Relaxed point defects in LiZr2Cu3O6 (C2/m)

Each is one defect in a periodic cell, named by the atoms that it adds and removes. Nearby atoms may have rearranged, and its site needn't be the most stable one. Unless it was free, the lattice is the bulk crystal's, which may come from another functional.

Zr in place of one Li atom (Cu18Li5O36Zr13, charge +3), loosely relaxed in r2SCAN:
72
Lattice="0 -9.6936 0 8.4073 -4.8468 -0.003 -3.743 0 11.4847" pbc="T T T"
Li 2.8 -4.851 0.04
Zr 0 -0.004 -0.001
Zr 2.873 -11.329 0.249
Zr 5.56 -6.522 0.245
Zr -0.025 -6.399 0.252
O 7.427 -12.989 1.029
O 4.749 -11.431 1.019
O 1.843 -9.634 1.041
O 7.568 -9.562 1.036
O 4.514 -8.084 1.023
O 1.872 -6.62 1.009
O 7.54 -6.472 1.029
O 4.836 -4.761 1.016
O 1.719 -3.162 1.012
Cu 1.821 -6.595 2.848
Cu 4.78 -4.837 2.847
Cu 1.798 -3.123 2.848
Cu 4.695 -11.366 2.853
Cu 1.829 -9.675 2.901
Cu -0.931 -8.113 2.89
Cu 4.628 -8.068 2.856
Cu -0.903 -4.812 2.871
Cu -0.888 -1.619 2.889
O 4.727 -11.386 4.666
O 1.766 -9.698 4.715
O -0.883 -7.999 4.7
O 4.723 -8.005 4.668
O 1.911 -6.575 4.665
O -1.038 -4.852 4.678
O 4.573 -4.852 4.651
O 1.905 -3.123 4.665
O -0.872 -1.704 4.698
Zr 6.535 -8.082 5.734
Zr -1.87 -6.465 5.749
Zr 3.731 -6.466 5.708
Li 0.922 -4.85 5.733
Zr 3.729 -3.234 5.692
Li -1.871 -0.003 5.743
Zr 0.937 -11.313 5.791
Li 3.744 -9.697 5.75
Zr 0.934 -8.082 5.775
O 5.538 -12.843 6.785
O 2.761 -11.423 6.818
O 0.092 -9.696 6.832
O 5.703 -9.695 6.805
O 2.754 -7.972 6.818
O -0.057 -6.542 6.815
O 5.547 -6.548 6.784
O 2.899 -4.849 6.767
O -0.061 -3.161 6.815
Cu 5.553 -12.926 8.594
Cu 2.867 -11.424 8.635
Cu -0.117 -9.709 8.636
Cu 5.566 -9.736 8.612
Cu 2.844 -7.951 8.635
Cu 0.037 -6.479 8.626
Cu 5.594 -6.435 8.592
Cu 2.835 -4.872 8.582
Cu -0.029 -3.181 8.629
O -2.906 -4.986 10.447
O 2.821 -4.914 10.442
O 2.945 -11.386 10.471
O -0.173 -9.785 10.467
O -2.875 -8.074 10.453
O 2.793 -7.926 10.474
O 0.15 -6.462 10.459
O -0.083 -3.116 10.464
O -2.762 -1.559 10.453
Zr 4.69 -8.149 11.231
Zr -0.895 -8.024 11.238
Zr 1.792 -3.218 11.235
Li 1.865 -9.696 11.445

Zr in place of one Li atom (Cu18Li5O36Zr13, charge +2, atomic moments summing to 0.7 μB), loosely relaxed in r2SCAN:
72
Lattice="0 -9.6936 0 8.4073 -4.8468 -0.003 -3.743 0 11.4847" pbc="T T T"
Li 2.797 -4.843 0.031
Zr 0 -0.004 0
Zr 5.56 -6.511 0.211
Zr -0.028 -6.401 0.232
Zr 2.877 -11.326 0.28
O 7.424 -12.978 1.016
O 4.773 -11.418 0.998
O 1.849 -9.625 1.042
O 7.566 -9.57 1.038
O 4.534 -8.081 1.042
O 1.863 -6.613 1.019
O 7.539 -6.51 1.046
O 4.833 -4.767 1.014
O 1.724 -3.191 1.018
Cu 4.565 -11.294 2.837
Cu 4.776 -4.829 2.844
Cu 1.852 -3.067 2.848
Cu 7.451 -12.968 2.87
Cu 1.991 -9.817 2.898
Cu 4.619 -8.132 2.878
Cu 1.829 -6.57 2.851
Cu -0.917 -4.794 2.87
Cu -0.896 -1.637 2.901
O 4.712 -11.383 4.661
O 1.775 -9.702 4.714
O -0.884 -8.011 4.685
O 4.727 -8.003 4.693
O 1.914 -6.569 4.668
O 4.567 -4.853 4.651
O -1.041 -4.835 4.679
O 1.91 -3.123 4.669
O -0.884 -1.703 4.713
Zr 6.534 -11.312 5.71
Zr 3.73 -6.462 5.72
Li 0.926 -4.848 5.725
Zr 3.73 -3.233 5.703
Li -1.872 -0.003 5.742
Zr 0.934 -11.314 5.78
Li 3.739 -9.698 5.758
Zr 0.935 -8.086 5.761
Zr -1.87 -3.234 5.773
O 5.548 -12.844 6.77
O 2.755 -11.424 6.813
O 0.098 -9.694 6.831
O 5.706 -9.711 6.805
O 2.75 -7.978 6.814
O -0.063 -6.544 6.79
O 5.548 -6.535 6.798
O 2.889 -4.845 6.768
O -0.047 -3.164 6.822
Cu 5.56 -12.91 8.582
Cu 2.813 -11.48 8.635
Cu 5.58 -9.753 8.614
Cu -0.112 -9.717 8.638
Cu 2.837 -7.978 8.632
Cu 0.046 -6.416 8.605
Cu 2.673 -4.729 8.585
Cu 0.101 -3.253 8.645
Cu -2.787 -1.578 8.612
O -2.873 -8.036 10.436
O 0.132 -6.467 10.44
O -2.901 -4.977 10.446
O 2.816 -4.923 10.441
O 2.942 -11.355 10.465
O -0.169 -9.78 10.468
O 2.803 -7.934 10.463
O -0.108 -3.128 10.485
O -2.759 -1.57 10.466
Zr 1.788 -3.221 11.202
Zr 4.693 -8.146 11.252
Zr -0.895 -8.036 11.273
Li 1.868 -9.704 11.453

Zr in place of one Cu atom (Cu17Li6O36Zr13, charge +3), loosely relaxed in r2SCAN:
72
Lattice="0 -9.6936 0 8.4073 -4.8468 -0.003 -3.743 0 11.4847" pbc="T T T"
Zr 2.916 -11.314 0.03
Zr 0.088 -3.215 0.019
Zr 2.923 -8.066 0.074
O 7.494 -12.808 1.047
O 4.783 -11.414 1.008
O 7.656 -9.701 1.022
O 4.803 -7.953 0.989
O 1.895 -6.538 1.047
O 7.456 -6.544 1.022
O 4.88 -4.865 1.014
O 1.897 -3.115 1.076
O 2.611 -9.685 1.563
Cu 4.992 -11.76 2.792
Cu 7.35 -9.683 2.813
Cu 4.983 -7.658 2.78
Cu 7.327 -6.539 2.84
Cu 4.702 -4.848 2.831
Cu 7.357 -12.854 2.858
Cu 1.859 -6.475 2.85
Cu 1.86 -3.213 2.875
Zr 3.301 -9.71 3.484
O 4.429 -11.253 4.521
O 4.435 -8.179 4.509
O 1.686 -9.683 4.601
O -1.282 -4.798 4.624
O -0.999 -8.032 4.689
O 1.74 -6.618 4.652
O 4.452 -4.798 4.652
O 1.815 -3.12 4.681
O -1.073 -1.735 4.677
Zr 6.4 -11.309 5.611
Zr 3.58 -6.455 5.587
Li 6.411 -4.844 5.633
Zr 0.757 -1.626 5.67
Li 0.803 -4.85 5.802
Zr 3.565 -3.27 5.843
Zr 6.441 -8.108 5.86
Zr 0.772 -8.037 5.87
Li 3.609 -9.705 6.726
O 5.319 -6.613 6.744
O -0.239 -6.476 6.742
O 2.716 -4.909 6.7
O 5.402 -12.751 6.757
O 2.581 -11.379 6.785
O -0.028 -9.723 6.762
O 5.573 -9.745 6.803
O 2.649 -7.974 6.772
O -0.154 -3.169 6.778
Cu 2.754 -4.866 8.526
Cu 2.714 -11.478 8.604
Cu -0.13 -9.675 8.599
Cu -2.801 -8.012 8.612
Cu 2.737 -7.904 8.594
Cu -0.118 -6.515 8.588
Cu 5.581 -6.541 8.596
Cu -2.677 -4.842 8.639
Cu -0.09 -3.177 8.623
O 2.805 -4.826 10.337
O 2.941 -11.395 10.393
O -0.135 -9.68 10.434
O 2.968 -7.996 10.385
O 0.075 -6.575 10.409
O 0.099 -3.123 10.441
O -2.654 -8.071 10.466
O -2.778 -4.824 10.452
O -2.662 -1.635 10.452
Li 4.659 -4.851 11.084
Zr 1.947 -6.449 11.348
Zr 1.972 -12.939 11.445
Li 2.022 -9.686 11.421
Zr -3.651 -6.46 11.429
Li -0.876 -4.854 11.467

Zr in place of one Cu atom (Cu17Li6O36Zr13, charge +2, atomic moments summing to 0.7 μB), loosely relaxed in r2SCAN:
72
Lattice="0 -9.6936 0 8.4073 -4.8468 -0.003 -3.743 0 11.4847" pbc="T T T"
Zr 2.891 -11.312 0.015
Zr 0.066 -3.215 0.034
Zr 2.891 -8.067 0.055
O 7.473 -12.81 1.046
O 4.755 -11.399 1.018
O 7.627 -9.702 1.027
O 4.77 -7.967 0.998
O 1.881 -6.527 1.04
O 7.445 -6.548 1.036
O 4.863 -4.862 1.017
O 1.884 -3.129 1.063
O 2.451 -9.69 1.421
Cu 4.927 -11.724 2.817
Cu 7.377 -9.688 2.834
Cu 4.955 -7.681 2.802
Cu 4.697 -4.849 2.837
Cu 7.352 -12.845 2.859
Cu 1.895 -6.527 2.859
Cu 7.326 -6.55 2.854
Cu 1.893 -3.174 2.878
Zr 3.148 -9.689 3.317
O 4.498 -11.275 4.587
O 1.625 -9.672 4.584
O 4.548 -8.151 4.577
O -0.986 -8.037 4.688
O 1.764 -6.596 4.674
O -1.204 -4.803 4.653
O 4.477 -4.803 4.658
O 1.828 -3.148 4.696
O -1.051 -1.726 4.689
Zr 6.4 -11.311 5.587
Zr 3.628 -6.481 5.574
Li 6.43 -4.843 5.645
Zr 0.784 -1.627 5.658
Zr 6.42 -8.105 5.844
Li 0.831 -4.853 5.784
Zr 3.602 -3.245 5.832
Zr 0.786 -8.049 5.867
Li 3.653 -9.704 6.571
O 2.766 -4.906 6.71
O 5.437 -12.771 6.769
O 2.606 -11.365 6.784
O -0.011 -9.729 6.772
O 5.609 -9.749 6.818
O 2.669 -7.993 6.765
O 5.355 -6.593 6.77
O -0.215 -6.494 6.753
O -0.148 -3.154 6.778
Cu 2.773 -4.871 8.533
Cu 2.721 -11.44 8.603
Cu -0.109 -9.683 8.6
Cu -2.786 -8.016 8.614
Cu 2.752 -7.931 8.587
Cu -0.111 -6.521 8.591
Cu 5.578 -6.522 8.611
Cu -2.683 -4.862 8.648
Cu -0.082 -3.164 8.617
O 2.922 -11.394 10.4
O -0.131 -9.681 10.428
O 2.95 -7.993 10.387
O 0.073 -6.564 10.414
O 2.791 -4.824 10.35
O 0.083 -3.135 10.439
O -2.683 -8.067 10.467
O -2.807 -4.825 10.459
O -2.687 -1.633 10.464
Li 4.648 -4.843 11.094
Zr -3.671 -6.462 11.448
Zr 1.942 -6.451 11.368
Zr 1.947 -12.932 11.453
Li 1.998 -9.691 11.468
Li -0.902 -4.844 11.47

One interstitial Li atom (Cu36Li13O72Zr24, charge +1), relaxed in r2SCAN:
145
Lattice="-10.2788 4.8468 5.7454 -4.6643 4.8468 -11.4817 -7.4764 -9.6936 5.7444" pbc="T T T"
Cu -8.371 1.621 -8.596
Cu -5.603 3.168 -8.602
Cu -8.404 4.847 -8.603
O -11.298 -0.013 -6.797
O -8.349 1.68 -6.769
O -5.545 3.13 -6.778
O -11.149 3.162 -6.791
O -8.5 4.85 -6.783
O -11.152 6.532 -6.786
Zr -12.136 1.606 -5.771
Li -12.136 -4.847 -5.706
Zr -12.141 -1.619 -5.738
Li -9.344 0 -5.737
Zr -6.547 1.622 -5.721
Zr -9.342 3.234 -5.739
Li -12.141 4.849 -5.743
O -13.116 -3.146 -4.675
O -10.313 -1.678 -4.692
O -12.964 0.004 -4.69
O -7.334 -0.01 -4.686
O -10.321 1.688 -4.699
O -4.701 1.677 -4.654
O -13.116 3.145 -4.719
O -7.508 3.159 -4.689
O -10.173 4.844 -4.682
O -13.117 6.56 -4.714
O -15.92 7.982 -4.677
Cu -10.259 -4.875 -2.866
Cu -13.081 -3.184 -2.854
Cu -7.436 -3.175 -2.867
Cu -10.269 -1.658 -2.87
Cu -15.871 -1.647 -2.857
Cu -13.067 0.029 -2.87
Cu -7.453 -0.006 -2.868
Cu -15.878 1.667 -2.868
Cu -10.308 1.663 -2.874
Cu -12.976 3.03 -2.911
Cu -7.434 3.184 -2.863
Cu -16.102 4.849 -2.934
Cu -10.29 4.853 -2.867
Cu -12.972 6.667 -2.905
Cu -4.764 1.817 -2.826
Li -14.03 4.852 -1.274
O -7.567 0.003 -1.053
O -13.041 3.169 -1.083
O -15.986 4.855 -1.101
O -13.031 6.524 -1.077
O -10.373 -4.853 -1.045
O -13.032 -3.166 -1.032
O -7.414 -3.161 -1.042
O -15.838 -1.684 -1.034
O -10.231 -1.698 -1.048
O -4.625 -1.715 -1.022
O -18.769 0.023 -1.044
O -13.178 0.013 -1.048
O -1.928 0.003 -1.005
O -15.814 1.709 -1.044
O -10.234 1.688 -1.047
O -4.624 1.703 -1.018
O -18.634 3.161 -1.041
O -7.421 3.159 -1.038
O -10.409 4.857 -1.05
Zr -11.207 -6.451 -0.006
Li -14.015 -4.842 0.008
Li -8.404 -4.845 0
Zr -16.814 -3.227 0.018
Zr -11.206 -3.225 0.015
Zr -5.606 -3.242 0.044
Zr -19.613 -1.605 -0.035
Zr -14.013 -1.621 -0.007
Zr -8.405 -1.619 -0.011
Zr -2.801 -1.62 0.02
Li -16.815 -0.002 0.009
Li -11.204 -0.004 0
Li -5.602 -0.002 0.009
Zr -19.621 1.621 0.026
Zr -14.012 1.605 0.014
Zr -8.4 1.614 0.002
Zr -16.824 3.224 -0.018
Zr -11.196 3.224 -0.014
O -9.381 -3.162 1.043
O -12.187 -1.681 1.041
O -6.591 -1.685 1.05
O -9.242 -0.002 1.046
O -12.198 1.717 1.043
O -9.392 3.168 1.033
O -9.405 -6.556 1.053
O -12.041 -4.859 1.056
O -6.45 -4.871 1.053
O -3.772 -3.171 1.064
O -14.987 -3.148 1.056
O -17.805 -1.686 1.051
O -20.441 -0.002 1.059
O -14.846 0.006 1.054
O -3.644 -0.001 1.057
O -17.779 1.701 1.051
O -6.593 1.685 1.054
O -14.99 3.171 1.086
O -12.035 4.838 1.11
Li -13.993 4.841 1.282
Cu -9.342 -6.513 2.877
Cu -12.15 -4.876 2.878
Cu -6.547 -4.865 2.868
Cu -14.948 -3.188 2.877
Cu -9.347 -3.201 2.866
Cu -17.785 -1.671 2.876
Cu -12.139 -1.662 2.863
Cu -6.538 -1.651 2.87
Cu -14.957 0.028 2.875
Cu -9.34 0 2.866
Cu -12.141 1.678 2.866
Cu -6.54 1.652 2.875
Cu -15.048 3.026 2.914
Cu -9.37 3.226 2.86
Cu -11.921 4.844 2.944
O -6.487 -8.006 4.702
O -9.296 -6.547 4.699
O -12.254 -4.851 4.698
O -14.906 -3.169 4.7
O -9.306 -3.173 4.688
O -17.719 -1.701 4.703
O -12.102 -1.701 4.683
O -15.057 0.002 4.694
O -9.435 0.001 4.688
O -12.103 1.71 4.687
O -9.306 3.171 4.682
Li -15.875 -4.846 5.745
Li -10.277 -4.847 5.745
Zr -13.078 -3.228 5.746
Zr -15.877 -1.62 5.727
Zr -10.278 -1.62 5.722
Li -13.083 -0.001 5.714
Zr -10.278 1.619 5.726
Zr -10.276 -8.074 5.769
Zr -13.082 -6.453 5.778
Zr -18.674 -3.224 5.772
O -11.248 -6.521 6.802
O -13.92 -4.834 6.806
O -16.863 -3.161 6.794
O -11.258 -3.146 6.791
O -14.067 -1.688 6.788
O -11.151 -0.003 6.751
Cu -14.009 -4.83 8.622
Cu -16.844 -3.216 8.623
Cu -13.988 -1.631 8.612
